Relaxed structures: Pnma LaGaO3(001) on Pnma GdScO3(100)

1 cell of LaGaO3(001) on 1 of GdScO3(100), with [100] along [001]; the film is strained by +1.8% and −0.7% in the plane and −0.5% along its normal. The learned potential PET-MAD placed the film on the substrate, for up to three pairs of terminations. DFT then relaxed up to 6 Å on each side of the interface, with the rest of the substrate held and the rest of the film rigid, and the same atoms of each slab alone.

The interface (14 Ga, 14 Gd, 14 La, 84 O and 14 Sc atoms), relaxed in r2SCAN+rVV10:
140
Lattice="5.4513 0 0 0 7.9097 0 0 0 51.2" pbc="T T F"
O 3.458 0.139 6.568
O 3.458 3.818 6.567
O 0.577 1.98 7.014
Gd 2.818 5.934 7.248
Sc 5.276 0.117 7.42
Sc 5.275 3.841 7.419
Gd 2.663 1.981 7.561
O 4.933 5.934 7.586
O 1.576 4.501 8.51
O 1.577 7.364 8.51
O 4.427 0.512 9.164
O 4.426 3.441 9.162
O 2.001 1.978 9.837
Gd 0.15 5.933 9.837
Sc 2.69 0.018 10.188
Sc 2.69 3.937 10.189
O 3.405 5.933 10.431
Gd 5.339 1.978 10.579
O 1.065 4.496 11.342
O 1.067 7.369 11.342
O 3.767 0.512 11.933
O 3.767 3.443 11.933
O 0.68 1.977 12.747
Gd 2.626 5.932 12.688
Sc 0 0 13.046
Sc 0 3.955 13.046
O 4.771 5.932 13.346
Gd 2.825 1.977 13.404
O 1.685 4.467 14.16
O 1.685 7.398 14.16
O 4.41 0.512 14.803
O 4.41 3.443 14.803
O 2.046 1.977 15.617
Gd 0.1 5.932 15.559
Sc 2.726 0 15.916
Sc 2.726 3.955 15.916
O 3.406 5.932 16.216
Gd 5.352 1.977 16.274
O 1.041 4.467 17.03
O 1.041 7.398 17.03
O 3.767 0.512 17.673
O 3.767 3.443 17.673
Gd 2.626 5.932 18.429
O 0.68 1.977 18.487
Sc 0 0 18.787
Sc 0 3.955 18.787
Gd 2.825 1.977 19.145
O 4.771 5.932 19.086
O 1.685 4.467 19.9
O 1.685 7.398 19.9
O 4.413 0.512 20.528
O 4.413 3.443 20.527
Gd 0.113 5.932 21.294
O 2.053 1.977 21.366
Sc 2.739 3.959 21.646
Sc 2.739 7.906 21.646
Gd 5.342 1.978 22.01
O 3.414 5.932 21.971
O 1.076 4.473 22.767
O 1.076 7.391 22.767
O 3.801 0.532 23.35
O 3.8 3.423 23.35
Gd 2.639 5.932 24.202
O 0.64 1.978 24.293
Sc 5.447 3.983 24.473
Sc 5.447 7.882 24.473
O 4.814 5.932 24.756
Gd 2.827 1.977 24.852
O 1.689 4.361 25.64
O 1.689 7.504 25.64
O 4.301 0.406 26.134
O 4.301 3.549 26.134
O 2.349 1.978 27.162
Ga 2.768 3.982 27.247
La 0.093 5.932 27.207
Ga 2.768 7.883 27.247
La 5.415 1.978 27.534
O 3.124 5.933 27.492
O 1.221 4.079 28.459
O 1.221 7.786 28.46
O 3.924 0.306 28.852
O 3.924 3.649 28.852
O 5.235 5.933 29.778
La 2.792 5.933 29.947
La 2.654 1.978 30.028
Ga 5.448 4.012 30.037
Ga 5.448 7.853 30.037
O 0.182 1.978 30.217
O 1.528 4.247 31.222
O 1.527 7.618 31.222
O 4.27 4.124 31.594
O 4.269 7.74 31.593
O 2.757 1.978 32.401
La 0.106 5.932 32.73
Ga 2.71 0.001 32.758
La 5.314 1.978 32.787
Ga 2.71 3.954 32.76
O 2.663 5.932 33.116
O 1.178 0.267 33.962
O 1.178 3.687 33.961
O 3.904 0.266 34.296
O 3.903 3.69 34.298
O 5.39 5.932 35.142
Ga 5.436 0 35.5
La 2.588 1.977 35.47
Ga 5.435 3.955 35.499
La 2.831 5.932 35.528
O 0.03 1.977 35.856
O 1.517 4.221 36.701
O 1.516 7.644 36.702
O 4.244 4.221 37.039
O 4.241 7.643 37.035
O 2.757 1.978 37.882
Ga 2.71 0.001 38.239
Ga 2.71 3.954 38.24
La 0.106 5.932 38.21
La 5.314 1.978 38.268
O 2.663 5.932 38.597
O 1.178 0.267 39.442
O 1.178 3.687 39.441
O 3.915 0.3 39.773
O 3.914 3.653 39.776
O 5.312 5.93 40.661
Ga 5.42 0.015 40.987
La 2.631 1.978 41.007
Ga 5.421 3.941 40.986
La 2.849 5.934 41.003
O 0.099 1.978 41.356
O 1.536 4.231 42.063
O 1.533 7.627 42.065
O 4.205 4.094 42.583
O 4.202 7.768 42.574
O 2.812 1.974 43.581
Ga 2.538 4.026 43.666
Ga 2.535 7.848 43.666
La 5.422 1.983 43.78
La 0.031 5.939 43.773
O 2.948 5.936 44.02
O 0.947 0.046 44.684
O 0.954 3.912 44.683

The strained slab of Pnma LaGaO3(001) alone (14 Ga, 14 La and 42 O atoms), relaxed in r2SCAN+rVV10:
70
Lattice="5.4513 0 0 0 7.9097 0 0 0 32" pbc="T T F"
O 4.457 3.997 6.829
O 4.458 7.872 6.829
O 2.491 1.98 7.519
La 5.391 1.979 7.723
La 5.448 5.934 7.714
Ga 2.879 0.062 7.845
Ga 2.879 3.896 7.845
O 2.633 5.934 7.927
O 1.206 0.118 8.896
O 1.207 3.842 8.896
O 3.878 0.268 9.449
O 3.877 3.693 9.449
O 5.321 5.935 10.159
La 2.576 1.979 10.509
Ga 5.449 3.974 10.515
La 2.79 5.933 10.486
Ga 5.449 7.894 10.515
O 0.113 1.979 10.81
O 1.525 4.246 11.699
O 1.524 7.622 11.699
O 4.27 4.2 12.088
O 4.269 7.667 12.087
O 2.758 1.979 12.897
La 0.107 5.934 13.225
Ga 2.711 0.002 13.253
La 5.316 1.979 13.283
Ga 2.712 3.956 13.255
O 2.664 5.933 13.612
O 1.18 0.269 14.457
O 1.179 3.689 14.456
O 3.905 0.267 14.791
O 3.904 3.691 14.793
O 5.392 5.934 15.637
Ga 5.437 0.001 15.995
La 2.59 1.978 15.965
Ga 5.437 3.957 15.994
La 2.832 5.934 16.023
O 0.031 1.979 16.352
O 1.519 4.222 17.196
O 1.517 7.645 17.198
O 4.245 4.223 17.534
O 4.242 7.644 17.531
O 2.758 1.979 18.377
Ga 2.711 0.002 18.734
Ga 2.712 3.956 18.735
La 0.107 5.934 18.706
La 5.316 1.979 18.763
O 2.664 5.933 19.092
O 1.18 0.269 19.938
O 1.179 3.689 19.937
O 3.916 0.301 20.268
O 3.916 3.655 20.272
O 5.313 5.931 21.157
Ga 5.422 0.016 21.482
La 2.632 1.979 21.502
Ga 5.423 3.942 21.481
La 2.85 5.935 21.498
O 0.1 1.979 21.851
O 1.538 4.232 22.558
O 1.535 7.628 22.56
O 4.206 4.095 23.078
O 4.204 7.77 23.069
O 2.814 1.975 24.076
Ga 2.539 4.028 24.161
Ga 2.536 7.849 24.161
La 5.424 1.984 24.275
La 0.032 5.941 24.268
O 2.949 5.937 24.515
O 0.948 0.047 25.179
O 0.956 3.913 25.178

The interface (14 Ga, 14 Gd, 14 La, 84 O and 14 Sc atoms), relaxed in r2SCAN+rVV10:
140
Lattice="5.4513 0 0 0 7.9097 0 0 0 51.84" pbc="T T F"
O 3.458 0.139 6.806
O 3.458 3.818 6.806
O 0.577 1.98 7.252
Gd 2.818 5.934 7.486
Sc 5.276 0.117 7.658
Sc 5.275 3.841 7.658
Gd 2.663 1.981 7.8
O 4.933 5.934 7.824
O 1.576 4.501 8.749
O 1.577 7.364 8.748
O 4.427 0.512 9.402
O 4.426 3.441 9.4
O 2.001 1.978 10.075
Gd 0.15 5.933 10.075
Sc 2.69 0.018 10.427
Sc 2.69 3.937 10.427
O 3.405 5.933 10.669
Gd 5.339 1.978 10.817
O 1.065 4.496 11.58
O 1.067 7.369 11.581
O 3.767 0.512 12.171
O 3.767 3.443 12.171
Gd 2.626 5.932 12.927
O 0.68 1.977 12.985
Sc 0 0 13.285
Sc 0 3.955 13.285
Gd 2.825 1.977 13.643
O 4.771 5.932 13.584
O 1.685 4.467 14.398
O 1.685 7.398 14.398
O 4.41 0.512 15.041
O 4.41 3.443 15.041
Gd 0.1 5.932 15.797
O 2.046 1.977 15.855
Sc 2.726 0 16.155
Sc 2.726 3.955 16.155
Gd 5.352 1.977 16.513
O 3.406 5.932 16.454
O 1.041 4.467 17.268
O 1.041 7.398 17.268
O 3.767 0.512 17.911
O 3.767 3.443 17.911
O 0.68 1.977 18.725
Gd 2.626 5.932 18.667
Sc 0 0 19.025
Sc 0 3.955 19.025
O 4.771 5.932 19.324
Gd 2.825 1.977 19.383
O 1.685 4.467 20.138
O 1.685 7.398 20.138
O 4.413 0.512 20.766
O 4.413 3.443 20.766
Gd 0.112 5.932 21.532
O 2.053 1.977 21.604
Sc 2.738 3.959 21.884
Sc 2.738 7.905 21.884
Gd 5.341 1.977 22.249
O 3.414 5.932 22.209
O 1.075 4.473 23.005
O 1.075 7.391 23.005
O 3.8 0.532 23.588
O 3.8 3.422 23.589
Gd 2.638 5.932 24.44
O 0.639 1.977 24.531
Sc 5.446 3.983 24.711
Sc 5.446 7.881 24.711
O 4.812 5.932 24.994
Gd 2.826 1.977 25.091
O 1.688 4.36 25.878
O 1.687 7.503 25.878
O 4.299 0.406 26.372
O 4.299 3.549 26.372
O 2.348 1.977 27.4
La 0.091 5.932 27.446
Ga 2.766 3.981 27.485
Ga 2.767 7.882 27.485
O 3.122 5.932 27.73
La 5.413 1.977 27.772
O 1.218 4.078 28.698
O 1.219 7.785 28.697
O 3.921 0.306 29.089
O 3.922 3.649 29.09
O 5.233 5.931 30.016
La 2.79 5.932 30.184
La 2.652 1.977 30.266
Ga 5.445 4.011 30.276
Ga 5.445 7.852 30.275
O 0.18 1.977 30.455
O 1.526 4.246 31.46
O 1.525 7.618 31.46
O 4.268 4.123 31.832
O 4.267 7.74 31.83
O 2.754 1.977 32.639
Ga 2.707 0 32.996
La 5.312 1.977 33.025
Ga 2.708 3.954 32.998
La 0.103 5.932 32.968
O 2.66 5.931 33.354
O 1.175 0.267 34.2
O 1.175 3.687 34.199
O 3.901 0.265 34.534
O 3.9 3.689 34.536
O 5.388 5.932 35.38
La 2.586 1.976 35.708
Ga 5.432 3.955 35.737
Ga 5.433 7.909 35.737
La 2.828 5.932 35.766
O 0.027 1.977 36.094
O 1.514 4.22 36.939
O 1.513 7.643 36.94
O 4.241 4.221 37.277
O 4.238 7.642 37.273
O 2.754 1.977 38.12
La 0.103 5.932 38.448
Ga 2.707 0 38.477
La 5.312 1.977 38.506
Ga 2.708 3.954 38.478
O 2.66 5.931 38.835
O 1.175 0.267 39.68
O 1.175 3.687 39.679
O 3.946 0.329 39.922
O 3.862 3.662 40.099
O 5.313 5.872 40.862
Ga 5.398 0.015 41.207
Ga 0.008 3.957 41.178
La 2.736 5.99 41.235
La 2.623 1.912 41.301
O 5.441 2.043 41.624
O 1.543 4.196 42.37
O 3.985 7.632 42.438
O 1.301 7.633 42.482
O 4.218 4.196 43.237
O 2.576 1.83 43.833
Ga 2.551 4.258 44.025
Ga 3.104 0.056 44.056
La 0.102 2.183 44.062
La 0.132 6.132 44.075
O 2.576 6.207 44.403
O 4.735 0.196 45.016
O 1.093 4.019 45.086

The strained slab of Pnma LaGaO3(001) alone (14 Ga, 14 La and 42 O atoms), relaxed in r2SCAN+rVV10:
70
Lattice="5.4513 0 0 0 7.9097 0 0 0 32" pbc="T T F"
O 4.454 3.995 6.747
O 4.455 7.87 6.747
O 2.488 1.977 7.437
La 5.387 1.977 7.641
La 5.445 5.932 7.633
Ga 2.876 0.06 7.763
Ga 2.876 3.895 7.763
O 2.628 5.934 7.844
O 1.203 0.117 8.815
O 1.204 3.84 8.815
O 3.874 0.264 9.367
O 3.875 3.693 9.368
O 5.318 5.932 10.078
La 2.574 1.978 10.428
Ga 5.446 3.972 10.435
La 2.787 5.932 10.403
Ga 5.446 7.893 10.434
O 0.11 1.978 10.728
O 1.521 4.245 11.617
O 1.521 7.62 11.617
O 4.266 4.198 12.007
O 4.265 7.666 12.006
O 2.754 1.978 12.816
La 0.103 5.933 13.144
Ga 2.707 0.001 13.172
La 5.312 1.978 13.201
Ga 2.708 3.954 13.174
O 2.66 5.932 13.53
O 1.175 0.268 14.376
O 1.175 3.687 14.375
O 3.901 0.266 14.71
O 3.9 3.69 14.712
O 5.388 5.932 15.556
Ga 5.433 0 15.914
La 2.586 1.977 15.884
Ga 5.433 3.955 15.913
La 2.828 5.932 15.942
O 0.027 1.977 16.27
O 1.515 4.221 17.115
O 1.513 7.644 17.116
O 4.238 7.643 17.45
O 4.241 4.221 17.453
O 2.754 1.978 18.296
La 0.103 5.933 18.625
Ga 2.707 0.001 18.653
La 5.312 1.978 18.682
Ga 2.708 3.954 18.654
O 2.66 5.932 19.011
O 1.175 0.268 19.856
O 1.175 3.687 19.855
O 3.946 0.33 20.099
O 3.862 3.663 20.275
O 5.314 5.872 21.038
Ga 5.399 0.015 21.383
Ga 0.008 3.958 21.354
La 2.736 5.99 21.411
La 2.623 1.912 21.477
O 5.441 2.044 21.8
O 1.544 4.197 22.547
O 3.985 7.632 22.614
O 1.301 7.634 22.658
O 4.218 4.197 23.413
O 2.577 1.831 24.009
Ga 3.104 0.057 24.232
La 0.102 2.184 24.238
Ga 2.551 4.259 24.201
La 0.132 6.133 24.251
O 2.576 6.208 24.579
O 4.735 0.196 25.192
O 1.093 4.02 25.262
